Relaxed structures: amorphous SiO2/HfO2 with an oxide layer of 75% Y and 25% Ag

Each slab has the added oxide between SiO2 below and HfO2 above. Learned potentials melted, quenched and relaxed it. DFT then relaxed only its middle, for up to 12 steps.

A slab (Ag2Hf24O106Si24Y6), relaxed in r2SCAN:
162
Lattice="10.5 0 0 0 10.5 0 0 0 29" pbc="T T F"
O 9.453 1.031 5.459
O 2.692 1.472 5.471
O 0.976 9.902 5.451
O 3.424 9.337 5.644
O 3.265 4.152 5.694
O 4.354 6.725 5.717
O 9.105 8.671 5.658
O 8.498 3.562 5.841
Si 9.963 10.041 5.971
O 0.69 3.065 6.089
O 5.934 4.643 6.129
Si 2.359 10.477 6.066
Si 2.338 2.895 6.222
O 8.193 6.123 6.184
Si 9.647 2.476 6.254
Si 4.397 5.188 6.332
Si 4.208 8.184 6.464
Si 7.524 4.675 6.569
O 5.645 8.907 6.743
Si 8.807 7.499 6.791
O 9.979 10.101 7.593
O 2.252 0.192 7.698
O 10.143 7.243 7.654
O 9.347 2.107 7.817
O 2.799 2.696 7.778
O 3.351 7.867 7.817
O 7.481 0.161 7.944
O 3.961 5.355 7.9
O 7.769 8.031 7.898
Si 6.704 9.219 7.928
O 7.533 4.379 8.155
Si 9.003 0.622 8.374
Si 2.952 1.328 8.643
Si 3.072 6.487 8.653
O 1.5 6.109 8.786
O 4.458 0.77 8.906
Si 10.455 6.444 9.033
O 5.928 8.934 9.347
O 5.694 3.036 9.422
O 9.83 5.063 9.453
Si 6.988 4.036 9.606
O 9.255 0.59 9.965
O 2.065 1.503 9.957
Si 5.256 1.651 10.052
O 6.323 5.444 10.127
O 3.793 6.579 10.162
O 10.35 7.506 10.27
O 8.045 3.253 10.467
O 6.315 0.616 10.615
Y 10.196 3.284 10.592
Si 5.667 9.612 10.805
Si 5.053 5.89 10.985
O 4.151 9.637 11.344
O 4.322 2.011 11.423
Si 9.388 0.3 11.575
O 4.362 4.593 11.661
Si 9.652 7.65 11.705
Y 2.513 0.498 11.809
Ag 1.987 5.77 11.758
O 8.218 6.929 11.847
O 6.654 9.017 11.929
O 0.239 1.065 11.995
O 1.231 3.781 12.045
O 9.48 9.239 11.95
O 5.577 6.743 12.275
O 8.155 0.906 12.423
Si 4.818 3.24 12.421
O 6.41 3.061 12.573
Si 6.939 7.597 12.624
O 9.167 3.271 12.836
O 0.14 7.052 12.857
Si 7.836 2.409 12.986
Y 0.649 2.666 13.698
O 2.336 1.149 13.827
O 4.101 3.313 13.83
O 7.305 7.84 14.167
O 2.329 7.048 14.257
Si 0.792 7.53 14.308
Ag 4.245 8.566 14.424
O 0.338 9.061 14.512
O 7.591 2.047 14.597
Y 3.333 5.158 15.008
Y 8.807 8.961 15.237
Y 3.602 1.776 15.419
O 1.829 3.508 15.422
O 4.921 6.562 15.539
O 0.019 6.781 15.58
O 9.799 2.991 15.745
O 4.727 10.333 15.784
Si 8.536 1.99 15.888
O 9.213 0.506 16.161
O 4.448 3.788 16.336
Hf 0.763 3.474 17.137
Hf 5.864 6.884 17.13
O 7.056 8.712 17.129
O 1.993 1.496 17.217
O 7.503 2.22 17.163
O 1.995 5.402 17.214
O 7.144 5.222 17.291
O 9.691 8.708 17.271
O 1.623 8.779 17.426
Hf 0.473 6.919 17.538
Hf 5.482 10.149 17.562
Hf 0.355 0.017 17.679
O 4.915 1.657 17.651
Hf 5.699 3.612 17.758
O 10.01 4.948 17.862
O 4.548 8.298 17.902
O 10.118 2.038 18.206
O 4.819 5.616 18.3
Hf 8.322 8.682 18.833
Hf 3.218 1.702 18.906
Hf 3.046 5.09 18.935
Hf 8.33 5.363 18.9
Hf 2.91 8.8 18.927
Hf 8.345 1.604 18.962
O 9.573 7.046 19.075
O 4.152 10.4 19.137
O 1.774 3.441 19.19
O 9.491 10.352 19.157
O 6.987 10.496 19.207
O 4.304 3.419 19.276
O 1.965 6.928 19.342
O 7.05 7.01 19.328
O 1.662 0.012 19.374
O 7.323 3.481 19.391
O 2.931 1.72 21.027
O 8.181 1.72 21.028
O 2.93 5.214 21.025
O 8.18 5.216 21.03
O 2.929 8.719 21.022
O 8.178 8.718 21.027
O 0.403 1.723 21.223
O 5.653 1.715 21.216
O 0.401 5.218 21.221
O 5.652 5.212 21.221
O 0.401 8.719 21.223
O 5.651 8.714 21.219
Hf 1.52 3.471 21.511
Hf 6.77 3.464 21.509
Hf 1.515 6.968 21.506
Hf 6.766 6.964 21.51
Hf 1.517 10.47 21.509
Hf 6.768 10.466 21.509
Hf 4.185 1.714 22.61
Hf 9.433 1.719 22.614
Hf 4.182 5.212 22.61
Hf 9.433 5.217 22.614
Hf 4.179 8.713 22.608
Hf 9.43 8.717 22.613
O 0.081 3.471 23.039
O 2.889 3.468 22.986
O 5.332 3.461 23.035
O 8.139 3.468 22.986
O 0.078 6.967 23.035
O 2.885 6.969 22.978
O 5.326 6.962 23.034
O 8.135 6.971 22.985
O 0.078 10.47 23.034
O 2.887 10.465 22.982
O 5.329 10.464 23.032
O 8.136 10.468 22.985

A slab (Ag2Hf24O106Si24Y6), relaxed in r2SCAN:
162
Lattice="10.5 0 0 0 10.5 0 0 0 29" pbc="T T F"
O 9.097 1.572 5.201
O 8.231 4.339 5.29
O 7.171 6.848 5.292
O 8.261 9.441 5.347
O 0.413 10.182 5.591
Si 9.341 0.075 5.853
O 3.192 10.084 5.942
Si 8.939 3.014 5.993
O 5.529 4.785 5.962
Si 7.1 5.345 5.972
Si 7.196 8.347 5.979
O 5.653 8.899 5.997
O 5.599 0.946 6.176
O 2.897 3.779 6.415
O 10.487 3.394 6.504
Si 4.717 10.113 6.562
Si 1.708 10.411 6.574
O 1.726 1.472 7.013
O 7.702 2.66 7.017
Si 4.393 4.19 7.02
Si 1.526 3.075 7.078
Si 6.295 1.896 7.314
O 9.164 0.213 7.47
O 7.541 5.536 7.531
O 7.702 8.119 7.509
O 5.116 2.912 7.716
O 1.435 9.415 7.831
O 4.487 10.1 8.171
O 4.138 5.215 8.253
O 6.744 0.899 8.505
Si 7.386 6.855 8.475
O 1.603 3.578 8.611
Si 8.28 0.438 8.791
O 5.848 6.997 8.974
Si 1.292 9.269 9.424
O 9.115 1.647 9.5
Si 5.105 5.64 9.502
O 8.401 6.947 9.709
O 0.193 8.145 9.714
O 8.426 9.626 9.748
Si 4.052 9.92 9.71
O 2.801 8.876 9.864
O 6.2 4.487 9.959
Si 1.639 3.818 10.212
O 0.695 0.085 10.273
Si 9.166 8.256 10.29
O 3.427 0.784 10.389
Si 10.241 1.384 10.609
O 5.336 9.493 10.591
O 3.173 3.571 10.679
O 0.637 2.689 10.847
O 1.244 5.262 10.881
O 4.258 5.914 10.854
Si 6.687 4.032 11.486
O 7.271 2.492 11.564
Si 3.894 4.574 11.742
O 9.262 8.192 11.89
Si 3.191 0.776 12.012
O 9.442 1.004 11.997
O 7.695 5.083 12.088
Si 5.669 9.809 12.153
O 5.254 3.927 12.329
O 7.176 10.366 12.335
Si 7.877 1.337 12.529
Si 1.485 5.772 12.474
O 2.474 9.901 12.516
O 4.77 0.632 12.578
O 1.74 7.354 12.756
O 2.685 2.011 12.88
O 2.883 5.01 12.916
Y 0.318 9.483 13.03
O 5.179 8.589 13.061
O 0.232 5.194 13.316
Y 8.876 6.346 13.352
Ag 0.509 2.869 13.763
Hf 3.324 8.408 13.945
O 7.808 1.702 14.101
O 0.166 0.667 14.391
Y 4.138 1.737 14.542
O 9.546 8.4 14.622
Ag 5.905 6.304 14.867
O 7.812 5.514 14.969
O 1.542 8.719 15.05
O 3.699 10.054 15.127
O 3.97 7.029 15.205
O 5.248 3.256 15.444
Y 9.052 0.63 15.644
Si 0.161 8.27 15.806
Y 7.326 3.663 15.861
O 3.264 1.734 16.505
O 9.203 2.591 16.495
O 0.102 6.934 16.644
O 0.048 9.6 16.807
Hf 2.484 10.281 16.755
Hf 4.051 6.809 17.258
Hf 4.601 3.082 17.438
O 3.505 4.84 17.412
O 6.224 1.733 17.547
O 2.812 8.392 17.484
O 6.199 4.452 17.635
O 0.987 1.157 17.881
O 0.85 4.601 17.869
O 5.511 7.936 17.999
O 7.933 9.927 18.1
Hf 10.233 2.929 18.218
O 7.978 6.451 18.231
Hf 10.008 6.237 18.431
O 3.444 0.074 18.581
Hf 9.977 10.054 18.719
O 9.029 4.348 18.96
O 9.075 1.403 19.11
Hf 7.265 8.143 19.105
Hf 7.033 1.085 19.215
O 3.485 2.973 19.21
O 9.467 8.186 19.166
Hf 2.343 4.829 19.286
O 3.446 6.528 19.266
Hf 7.113 4.825 19.372
Hf 2.265 1.37 19.529
Y 3.798 8.622 19.67
O 0.988 2.975 19.923
O 6.414 2.952 19.933
O 0.852 6.218 19.91
O 6.061 9.88 19.943
O 6.255 6.524 20.042
O 1.05 10.105 19.975
O 2.279 1.224 21.581
O 7.531 1.232 21.588
O 2.281 4.728 21.583
O 7.531 4.722 21.588
O 2.28 8.226 21.587
O 7.53 8.226 21.587
O 5.003 1.227 21.777
O 10.252 1.226 21.777
O 5.003 4.725 21.781
O 10.253 4.727 21.779
O 5.004 8.225 21.782
O 10.252 8.227 21.781
Hf 0.867 2.977 22.063
Hf 6.12 2.976 22.073
Hf 0.868 6.477 22.069
Hf 6.117 6.475 22.071
Hf 0.868 9.976 22.067
Hf 6.117 9.977 22.069
Hf 3.531 1.224 23.167
Hf 8.783 1.226 23.172
Hf 3.531 4.724 23.169
Hf 8.783 4.725 23.172
Hf 3.532 8.225 23.171
Hf 8.782 8.226 23.171
O 2.237 2.977 23.537
O 2.237 6.476 23.544
O 7.488 6.477 23.544
O 2.237 9.98 23.542
O 7.488 9.98 23.542
O 4.678 2.974 23.596
O 7.488 2.979 23.551
O 9.931 2.975 23.592
O 4.679 6.474 23.595
O 9.929 6.476 23.595
O 4.678 9.975 23.593
O 9.929 9.976 23.595

A slab (Ag2Hf24O106Si24Y6), relaxed in r2SCAN:
162
Lattice="10.5 0 0 0 10.5 0 0 0 29" pbc="T T F"
O 8.393 4.509 5.078
O 8.244 7.063 5.067
O 7.973 9.884 5.152
O 0.347 5.81 5.289
O 7.394 2.097 5.42
O 5.726 4.216 5.552
O 3.001 4.612 5.581
Si 9.213 5.822 5.604
O 9.852 1.128 5.756
Si 8.248 0.815 5.928
Si 7.237 3.66 5.856
Si 8.273 8.459 5.909
O 0.649 3.451 5.999
Si 1.443 4.853 6.092
O 4.195 2.248 6.189
Si 4.308 3.884 6.276
O 9.821 8.393 6.346
Si 0.405 1.994 6.636
O 1.873 1.411 6.887
O 9.158 5.789 7.231
O 1.326 9.439 7.156
Si 3.43 1.327 7.276
O 7.431 8.527 7.324
O 3.8 10.243 7.381
O 7.784 0.582 7.482
O 7.485 3.846 7.469
O 1.698 5.361 7.623
Si 0.031 8.687 7.748
O 4.382 4.26 7.88
O 3.086 7.684 7.943
O 10.147 2.132 8.031
Si 2.68 9.255 8.004
Si 8.338 4.94 8.327
Si 7.905 9.722 8.363
Ag 5.036 6.497 8.465
Si 1.965 6.646 8.562
O 0.535 7.417 8.619
O 3.798 1.893 8.748
O 9.495 9.501 8.693
O 7.318 6.047 8.991
Si 4.633 3.214 9.227
O 9.294 4.219 9.384
Si 10.276 2.931 9.474
O 2.524 9.551 9.604
O 7.012 9.753 9.67
O 6.059 2.839 9.75
O 1.218 3.535 9.929
O 2.318 6.025 9.987
O 3.797 3.93 10.423
O 9.78 1.813 10.517
Si 6.965 6.51 10.545
Si 2.292 4.526 10.71
O 5.455 6.991 10.802
O 7.966 7.714 10.997
Ag 5.79 1.186 11.142
Si 7.463 9.252 11.181
Si 2.266 9.7 11.207
O 7.362 5.152 11.271
O 0.796 10.309 11.407
Si 9.942 0.66 11.618
O 8.748 10.107 11.593
O 3.408 0.138 11.92
O 2.394 8.337 12.091
O 6.214 9.498 12.125
O 2.271 4.627 12.278
O 9.03 3.759 12.678
Si 7.74 4.721 12.742
Y 4.616 8.075 12.711
O 9.943 1.293 13.084
Y 4.173 4.077 13.273
O 6.47 4.08 13.477
Si 3.383 0.488 13.579
O 8.087 6.127 13.583
O 3.715 2.025 13.738
Si 9.623 2.707 13.78
O 4.505 6.263 13.826
Y 1.176 8.363 14.053
O 0.294 6.254 14.214
O 2.005 10.414 14.279
O 0.492 3.299 14.375
O 4.414 9.957 14.363
Si 9.257 6.663 14.606
O 9.413 8.253 14.873
O 8.526 2.6 14.953
O 2.844 7.866 15.301
O 4.59 4.175 15.574
Y 6.835 4.739 15.624
Hf 0.399 4.673 15.72
O 9.01 5.678 15.882
Hf 3.98 6.216 15.855
O 2.302 4.851 16.056
Hf 3.237 9.835 16.215
O 5.854 6.523 16.436
O 10.262 0.692 16.859
Hf 8.678 1.936 16.89
Hf 3.336 3.206 17.049
O 1.477 9.322 17.023
O 2.849 1.215 17.098
O 7.097 3.288 17.119
O 10.289 3.442 17.149
Y 9.389 9.036 17.065
O 7.68 0.214 17.405
O 4.036 8.866 17.714
O 3.629 6.338 17.928
O 0.292 7.299 17.998
O 8.022 7.707 18.085
O 4.771 3.669 18.288
Hf 0.99 0.429 18.437
Hf 2.181 7.796 18.514
O 2.262 3.895 18.575
Y 5.856 7.636 18.573
O 8.548 4.829 18.848
O 8.731 2.216 18.922
Hf 6.795 3.774 19.04
Hf 10.33 3.599 19.232
O 9.707 10.001 19.188
Hf 9.25 6.641 19.316
Hf 7.724 0.328 19.448
Hf 3.689 4.941 19.583
O 5.751 5.595 19.646
O 0.966 1.937 19.745
O 1.715 9.415 19.66
O 6.347 1.996 19.761
O 0.273 5.379 19.928
O 6.543 9.267 19.956
O 2.514 6.511 20.117
O 7.932 6.601 20.86
O 10.216 7.618 20.988
O 9.713 3.418 21.232
O 4.59 3.961 21.374
Hf 0.515 9.491 21.448
O 4.608 0.582 21.534
O 7.221 0.58 21.483
O 9.928 0.684 21.511
O 7.119 4.027 21.492
O 4.658 7.431 21.498
O 1.836 4.054 21.717
Hf 1.167 6.05 21.699
Hf 6.098 2.308 21.869
Hf 6.204 5.841 21.899
O 1.908 0.395 22.041
Hf 0.766 2.252 21.976
O 1.93 7.999 22.247
Hf 6.005 9.521 22.212
Hf 8.779 7.263 22.571
O 6.803 7.79 22.701
Hf 8.69 3.955 22.895
O 10.083 5.687 22.907
Hf 8.558 0.641 23.048
Hf 3.384 4.057 23.019
O 9.518 9.162 23.01
Hf 3.483 0.777 23.18
Hf 3.624 7.404 23.156
O 4.731 2.378 23.41
O 7.452 2.394 23.378
O 7.653 5.629 23.397
O 4.809 5.669 23.419
O 9.927 2.311 23.529
O 2.355 5.813 23.46
O 2.253 2.387 23.582
O 4.185 9.359 23.605
O 6.942 10.198 23.787

A slab (Ag2Hf24O106Si24Y6), relaxed in r2SCAN:
162
Lattice="10.5 0 0 0 10.5 0 0 0 29" pbc="T T F"
O 4.413 2.258 5.156
O 3.94 5.146 5.207
O 2.058 3.404 5.345
O 4.41 7.723 5.461
O 5.436 10.142 5.548
O 2.868 0.084 5.617
O 1.858 6.798 5.616
Si 3.628 3.621 5.69
O 9.622 7.086 5.665
O 7.02 7.79 5.822
Si 4.308 0.776 5.905
O 0.536 1.276 5.854
Si 3.434 6.524 5.942
O 0.703 9.109 6.035
Si 5.616 8.594 6.112
O 10.113 3.799 6.186
Si 0.883 2.815 6.274
O 7.891 5.193 6.295
Si 0.564 7.515 6.293
Si 8.194 6.815 6.416
Si 1.424 10.497 6.354
O 8.135 2.381 7.007
Si 8.693 3.921 6.959
O 3.928 3.719 7.279
O 4.317 1.161 7.497
O 3.536 6.479 7.552
O 5.439 8.671 7.728
O 1.507 2.741 7.791
O 0.491 7.145 7.889
O 1.609 0.13 7.976
O 6.822 0.281 8.025
O 8.406 7.182 7.996
Si 4.563 2.6 8.234
Si 7.302 1.797 8.291
O 6.127 2.892 8.332
O 8.848 4.271 8.52
Si 1.221 1.483 8.778
Si 9.74 7.282 8.935
Si 6.03 9.64 8.879
Si 3.885 6.307 9.132
O 10.293 1.914 9.321
O 5.536 6.287 9.379
O 4.674 10.302 9.606
O 7.944 2.046 9.745
Si 9.201 3.094 9.68
O 4.104 2.444 9.759
O 9.36 8.598 9.893
O 3.225 5.093 9.976
O 3.411 7.663 9.953
O 2.124 1.062 10.102
O 10.158 6.234 10.068
O 6.856 9.221 10.147
Si 3.733 0.904 10.272
Si 6.179 6.133 10.882
Si 8.1 8.56 10.93
O 9.553 3.715 11.088
O 6.515 4.609 11.207
O 7.477 7.076 11.241
Y 0.747 5.241 11.591
Si 3.559 7.511 11.563
Y 4.077 3.815 11.666
O 4.147 1.119 11.81
O 4.86 6.529 11.873
O 3.815 8.97 12.225
O 2.022 3.544 12.296
O 2.175 7.008 12.269
O 8.441 9.376 12.295
O 8.742 1.571 12.754
Y 7.835 3.638 12.759
Si 4.066 10.437 12.972
O 5.384 3.59 13.338
Si 8.817 0.073 13.36
Y 0.532 2.411 13.444
O 10.093 4.447 13.404
O 2.642 0.139 13.652
Y 1.634 8.714 13.728
O 5.469 10.447 13.71
O 10.431 10.461 13.784
O 7.518 4.905 14.625
O 0.114 7.417 14.86
O 8.198 10.442 14.896
Hf 5.767 4.156 15.165
O 6.687 2.327 15.309
O 9.472 2.512 15.372
Y 9.721 5.3 15.353
O 1.435 1.611 15.493
O 2.827 8.027 15.466
Hf 6.032 0.306 15.616
O 4.27 5.644 15.748
O 3.398 3.317 15.841
Hf 10.148 0.589 15.897
O 1.536 5.358 15.868
O 4.126 0.835 15.952
Si 2.88 1.778 16.239
O 5.738 8.915 16.248
Si 2.944 4.807 16.363
Hf 1.091 7.618 16.56
Hf 4.489 7.545 16.676
O 0.602 9.539 16.713
Hf 7.981 2.713 16.91
O 6.299 4.047 17.169
O 9.01 4.45 17.274
O 6.64 0.996 17.527
O 9.362 1.205 17.629
O 2.568 1.727 17.833
O 10.414 6.617 17.78
O 3.001 4.893 17.985
O 5.643 6.563 18.021
O 2.904 7.727 18.103
Ag 1.984 9.624 18.793
Hf 6.184 4.754 19.024
Hf 9.78 5.157 19.018
O 7.638 2.951 19.107
O 0.035 3.329 19.29
Hf 6.413 1.405 19.449
O 4.922 3.006 19.433
Hf 2.854 6.233 19.46
Hf 9.847 1.566 19.57
Hf 3.234 1.975 19.646
Ag 6.445 7.906 19.639
O 4.494 0.493 19.943
O 7.952 5.51 19.875
O 1.126 0.698 19.998
O 8.088 0.445 20.067
O 4.579 5.542 20.122
O 1.092 5.649 20.053
O 2.817 1.691 21.684
O 6.319 1.689 21.682
O 9.819 1.689 21.682
O 2.817 6.942 21.692
O 6.317 6.94 21.687
O 9.822 6.939 21.69
O 2.82 4.416 21.884
O 6.319 4.415 21.883
O 9.821 4.414 21.882
O 2.82 9.664 21.881
O 6.32 9.663 21.879
O 9.824 9.662 21.882
Hf 1.071 0.278 22.169
Hf 4.57 0.278 22.167
Hf 8.073 0.277 22.166
Hf 1.07 5.53 22.176
Hf 4.569 5.53 22.175
Hf 8.071 5.527 22.173
Hf 2.819 2.942 23.27
Hf 6.319 2.94 23.268
Hf 9.82 2.94 23.268
Hf 2.82 8.194 23.274
Hf 6.321 8.193 23.271
Hf 9.822 8.192 23.273
O 1.067 1.646 23.641
O 4.572 1.647 23.638
O 8.07 1.648 23.636
O 4.575 6.899 23.647
O 8.068 6.899 23.642
O 1.07 4.087 23.698
O 4.569 4.088 23.698
O 8.07 4.088 23.696
O 1.068 6.897 23.65
O 1.072 9.339 23.697
O 4.569 9.34 23.694
O 8.072 9.34 23.694

A slab (Ag2Hf24O106Si24Y6), relaxed in r2SCAN:
162
Lattice="10.5 0 0 0 10.5 0 0 0 29" pbc="T T F"
O 0.461 9.756 5.162
O 0.655 1.933 5.267
O 9.621 7.134 5.357
O 3.019 0.403 5.595
O 9.746 4.379 5.661
Si 1.363 0.512 5.771
O 8.379 9.39 5.845
Si 9.87 8.713 5.855
Si 10.28 2.947 6.252
Si 9.252 5.818 6.305
O 5.738 10.232 6.274
O 7.651 5.815 6.71
O 3.642 8.702 6.713
Si 4.124 10.233 6.652
O 8.962 2.128 6.79
O 4.944 6.432 6.788
Si 7.14 9.61 6.902
O 2.16 6.698 7.251
O 0.056 8.493 7.308
O 1.25 0.537 7.388
Si 3.674 7.267 7.423
Si 6.43 6.566 7.503
O 0.745 3.134 7.567
O 6.796 8.162 7.566
O 10.139 5.967 7.661
Si 0.728 7.141 7.904
O 7.773 0.113 8.016
O 4.055 0.388 8.145
Si 8.644 1.46 8.242
Si 0.999 1.764 8.424
O 7.592 2.526 8.924
O 6.143 5.999 9.024
O 3.961 7.389 9.018
O 10.04 1.39 9.106
O 2.239 1.929 9.434
Si 3.741 1.216 9.51
O 0.806 7.184 9.476
O 4.861 2.407 9.637
Si 6.439 2.206 10
Si 5.012 6.625 10.051
O 6.545 0.635 10.33
O 2.076 8.881 10.815
O 3.645 0.391 10.902
O 4.103 5.577 10.862
Si 1.101 7.618 10.967
O 5.833 7.381 11.233
O 6.769 3.084 11.364
O 7.894 9.265 11.455
Si 7.218 0.186 11.744
O 1.704 6.34 11.749
O 10.216 7.971 11.709
Si 2.51 10.092 11.816
O 9.522 3.501 11.865
O 8.458 1.228 11.989
O 1.209 0.506 12.121
Si 3.049 5.494 12.116
O 2.774 3.918 12.202
Y 1.089 2.637 12.275
Si 8.165 2.782 12.32
Ag 9.442 5.598 12.404
Si 8.937 8.578 12.493
O 6.086 0.435 12.841
Si 6.398 7.143 12.769
O 8.06 7.194 12.828
Y 5.085 2.533 13.102
O 2.877 9.408 13.223
O 6.054 5.634 13.328
O 3.582 6.123 13.525
O 3.446 1.484 13.747
O 9.303 9.519 13.689
O 7.548 2.961 13.805
O 5.847 8.233 13.77
O 0.451 2.869 14.25
Y 0.831 10.056 14.321
Si 4.809 5.472 14.429
Y 4.727 10.007 14.363
O 4.447 3.919 14.602
O 0.332 5.529 14.985
O 0.667 8.156 15.22
O 5.628 1.631 15.334
Si 0.219 3.933 15.415
Y 3.253 2.297 15.79
Hf 7.431 2.33 15.794
Ag 7.099 7.845 15.799
O 1.913 0.511 15.912
O 5.224 5.968 15.893
Si 0.124 6.881 15.937
O 8.68 0.835 16.036
O 9.225 3.775 16.099
O 1.524 3.781 16.386
O 5.137 9.441 16.413
O 9.088 6.714 16.479
O 6.907 3.88 17.197
O 0.938 6.791 17.396
O 3.712 3.761 17.63
Hf 8.602 5.054 17.658
O 6.982 1.407 17.812
Hf 5.271 5.173 17.827
O 3.77 1.1 17.854
O 3.591 6.347 17.934
Y 1.656 0.098 18.01
Hf 8.874 0.308 17.955
O 0.002 1.627 17.988
Hf 1.994 5 18.014
O 6.984 6.333 17.989
Hf 5.516 10.42 18.004
O 10.204 9.328 18.269
O 10.488 4.663 18.367
O 7.426 9.386 18.392
Hf 0.294 7.654 19.226
O 2.046 8.824 19.222
O 5.107 8.887 19.254
Hf 3.645 2.474 19.389
O 8.547 3.832 19.415
Hf 6.987 7.712 19.414
Hf 6.974 2.606 19.464
Hf 0.003 2.882 19.482
O 1.954 3.692 19.536
O 5.367 3.778 19.478
Hf 3.584 7.618 19.477
O 8.91 6.89 19.719
O 1.922 1.242 19.904
O 5.366 1.198 19.914
O 8.755 1.247 19.86
O 1.825 6.359 19.876
O 5.351 6.43 19.893
O 0.1 2.384 21.532
O 3.597 2.385 21.529
O 7.098 2.386 21.529
O 0.102 7.637 21.525
O 3.6 7.636 21.527
O 7.102 7.637 21.526
O 0.096 5.109 21.726
O 3.6 5.109 21.725
O 7.097 5.109 21.724
O 0.099 10.357 21.726
O 3.599 10.359 21.722
O 7.101 10.361 21.724
Hf 1.848 0.973 22.013
Hf 5.35 0.973 22.011
Hf 8.851 0.974 22.015
Hf 1.848 6.223 22.009
Hf 5.349 6.224 22.011
Hf 8.847 6.223 22.012
Hf 0.098 3.636 23.116
Hf 3.598 3.636 23.114
Hf 7.096 3.636 23.114
Hf 0.099 8.884 23.113
Hf 3.599 8.887 23.111
Hf 7.1 8.887 23.111
O 1.849 2.341 23.486
O 5.348 2.34 23.484
O 8.85 2.342 23.486
O 1.848 4.782 23.537
O 5.348 4.782 23.538
O 8.845 4.782 23.54
O 1.848 7.591 23.481
O 5.351 7.592 23.482
O 8.849 7.591 23.483
O 1.849 10.032 23.539
O 5.348 10.033 23.536
O 8.848 10.033 23.541

A slab (Ag2Hf24O106Si24Y6), relaxed in r2SCAN:
162
Lattice="10.5 0 0 0 10.5 0 0 0 29" pbc="T T F"
O 3.448 8.718 5.125
O 0.634 7.739 5.28
O 6.03 9.548 5.255
O 8.596 8.468 5.614
O 4.009 0.845 5.722
Si 4.506 9.771 5.837
O 7.993 0.663 5.887
Si 2.166 7.961 5.851
O 9.42 3.087 6.005
Si 7.485 9.611 6.028
O 9.349 5.873 6.097
O 2.666 6.396 6.077
O 3.148 3.468 6.189
Si 9.773 7.464 6.17
O 10.472 0.589 6.271
Si 9.185 1.55 6.565
Si 3.411 1.947 6.784
Si 9.834 4.478 6.81
Si 2.521 4.906 6.785
O 0.948 4.583 6.959
O 1.863 9.152 6.966
Si 1.078 0.036 7.327
O 2.069 1.305 7.442
O 4.611 9.432 7.434
O 7.209 9.273 7.591
O 10.144 7.732 7.746
O 4.399 2.02 8.082
O 3.348 5.159 8.143
O 8.902 1.745 8.165
O 9.188 4.302 8.299
Si 5.838 8.989 8.389
O 0.243 10.16 8.667
O 5.655 7.423 8.777
Si 4.521 6.011 9.062
Si 10.472 8.589 9.085
Si 9.113 2.997 9.258
Si 4.717 2.92 9.409
O 5.315 4.56 9.478
O 5.735 9.897 9.711
O 1.273 7.881 9.765
O 0.06 3.027 10.043
O 9.211 8.581 10.094
O 5.829 2.037 10.198
O 3.586 6.649 10.215
O 3.364 2.972 10.266
O 8.002 3.25 10.345
Si 6.347 0.556 10.699
O 1.262 5.372 10.673
O 7.947 0.311 10.801
Si 2.005 6.812 10.751
Si 0.544 4.015 11.237
Ag 3.873 9.261 11.318
Si 8.905 9.59 11.344
O 2.618 0.755 11.646
Si 2.902 2.316 11.69
Y 6.846 4.282 11.776
O 7.275 6.3 11.885
O 10.242 10.054 12.03
O 5.663 0.307 12.107
O 1.589 3.168 12.138
O 9.819 4.473 12.205
O 2.177 7.421 12.227
O 7.995 8.753 12.459
O 4.076 2.685 12.752
O 5.078 5.046 13.147
Si 7.78 7.223 13.076
Y 1.504 10.203 13.187
Si 9.348 4.795 13.734
O 3.966 8.979 13.732
O 9.069 6.444 13.783
Si 4.34 3.808 13.881
O 7.902 3.996 13.888
Y 3.475 6.713 13.916
Y 6.219 9.909 13.894
O 6.675 7.611 14.239
O 7.668 1.145 14.319
O 3.057 4.542 14.531
O 10.421 0.883 14.651
O 2.8 0.811 14.848
O 10.427 4.306 14.814
O 5.248 3.056 15.025
Si 8.921 0.442 15.155
O 1.515 9.247 15.228
O 1.718 6.519 15.314
O 8.723 9.369 15.28
Hf 7.27 2.796 15.623
O 5.138 0.129 15.706
Hf 3.523 9.4 15.672
O 4.455 7.574 15.897
Hf 1.524 4.654 15.982
Hf 1.26 0.96 16.205
Y 0.102 7.966 16.189
O 2.444 2.783 16.252
Hf 6.494 7.543 16.346
O 8.655 1.383 16.513
O 8.451 6.914 16.535
Hf 4.138 1.773 16.597
O 8.147 4.229 16.657
O 6.032 2.337 17.24
O 10.453 5.596 17.226
O 2.891 0.108 17.341
Si 8.818 5.524 17.287
O 0.177 10.121 17.413
O 6.439 9.024 17.546
O 6.111 6.053 17.601
O 0.535 2.321 17.701
Ag 3.836 6.08 17.675
O 1.656 7.596 17.927
O 2.174 4.747 18.122
Hf 9.437 1.149 18.491
O 3.763 2.374 18.655
O 8.625 5.735 18.905
O 7.987 2.338 19.05
Hf 0.801 6.056 19.108
Hf 6.048 2.467 19.247
Hf 1.794 2.804 19.218
Y 1.427 9.423 19.153
O 8.618 9.987 19.185
Hf 6.783 9.536 19.429
Hf 6.731 5.958 19.493
O 0.6 0.991 19.84
O 5.658 0.615 19.884
O 0.517 4.21 19.948
O 5.693 4.335 19.91
O 5.938 7.732 19.935
O 0.261 7.757 19.993
O 1.695 2.521 21.582
O 6.945 2.511 21.583
O 1.697 6.01 21.576
O 6.946 6.013 21.579
O 1.697 9.512 21.581
O 6.947 9.507 21.582
O 4.42 2.511 21.775
O 9.668 2.516 21.773
O 4.421 6.01 21.773
O 9.671 6.013 21.769
O 4.421 9.51 21.773
O 9.673 9.516 21.775
Hf 0.285 0.766 22.065
Hf 5.536 0.76 22.066
Hf 0.288 4.264 22.063
Hf 5.536 4.262 22.065
Hf 0.288 7.762 22.06
Hf 5.539 7.76 22.066
Hf 2.951 2.512 23.164
Hf 8.201 2.513 23.166
Hf 2.952 6.01 23.161
Hf 8.204 6.011 23.163
Hf 2.953 9.509 23.163
Hf 8.203 9.511 23.164
O 1.659 0.768 23.535
O 6.908 0.761 23.535
O 1.66 4.268 23.538
O 6.911 4.265 23.535
O 1.661 7.761 23.532
O 6.911 7.762 23.539
O 4.099 0.759 23.588
O 9.349 0.764 23.591
O 4.101 4.261 23.589
O 9.352 4.263 23.588
O 4.101 7.76 23.589
O 9.353 7.761 23.585
